Relaxed surfaces of Si2O3 (R-3c)

Miller indices refer to the conventional cell with roughly a = 5.0 Å, c = 20.9 Å. A slab's termination, or an adsorbate's site, needn't be the most stable one. Unless it was free, the lattice is the bulk crystal's, which may come from another functional.

A (10-10) slab (48 O and 32 Si atoms), relaxed in r2SCAN with the first 30 atoms held:
80
Lattice="5.0465 0 0 0 20.76 0 0 0 25.3744" pbc="T T F"
O 1.037 1.73 10.891
O 4.01 12.11 10.891
Si 2.523 1.163 11.23
O 4.597 5.19 11.23
Si 2.523 9.217 11.23
Si 2.523 11.543 11.23
O 0.449 15.57 11.23
Si 2.523 19.597 11.23
O 1.037 8.65 11.57
O 4.01 19.03 11.57
O 3.56 8.65 12.348
O 1.486 19.03 12.348
O 2.973 1.73 12.687
Si 0 5.757 12.687
Si 0 8.083 12.687
O 2.074 12.11 12.687
Si 0 16.137 12.687
Si 0 18.463 12.687
O 1.486 5.19 13.026
O 3.56 15.57 13.026
O 4.01 5.19 13.805
O 1.037 15.57 13.805
Si 2.523 2.297 14.144
Si 2.523 4.623 14.144
O 0.449 8.65 14.144
Si 2.523 12.677 14.144
Si 2.523 15.003 14.144
O 4.597 19.03 14.144
O 1.037 1.73 14.483
O 4.01 12.11 14.483
Si 0.04 10.448 7.189
Si 5.035 0.275 7.269
O 3.709 9.356 7.359
O 2.769 17.795 7.638
O 1.419 20.159 7.682
O 1.093 9.395 8.194
Si 2.658 19.357 8.176
O 0.338 1.646 8.285
Si 2.549 8.783 8.258
O 4.681 11.683 8.381
O 4.019 20.117 8.444
Si 2.497 6.248 8.509
O 3.837 5.393 8.742
O 1.054 16.099 8.854
Si 2.408 16.955 8.969
O 1.311 5.468 9.26
O 3.573 16.008 9.539
Si 0.008 2.259 9.709
Si 4.973 4.682 9.724
Si 5.021 12.57 9.669
Si 5.009 15.186 9.715
O 3.023 8.574 9.821
O 2.231 18.595 9.801
O 3.561 1.81 10.184
O 1.493 12.243 10.175
O 3.554 1.597 15.199
O 1.486 12.03 15.19
O 2.024 5.266 15.553
O 2.815 16.005 15.574
Si 0.026 1.27 15.705
Si 0.073 9.158 15.65
Si 5.038 11.581 15.665
Si 0.038 19.414 15.659
O 1.474 18.592 15.836
O 3.736 8.372 16.114
Si 2.638 17.645 16.406
O 3.993 18.501 16.52
O 1.21 8.447 16.632
Si 2.549 7.592 16.865
O 1.028 14.483 16.93
O 0.365 2.157 16.993
Si 2.497 5.057 17.116
O 4.708 12.194 17.089
O 3.953 4.445 17.181
Si 2.389 15.243 17.198
O 3.628 14.441 17.692
O 2.278 16.805 17.736
O 1.337 4.484 18.015
Si 0.011 13.565 18.105
Si 5.007 3.392 18.186
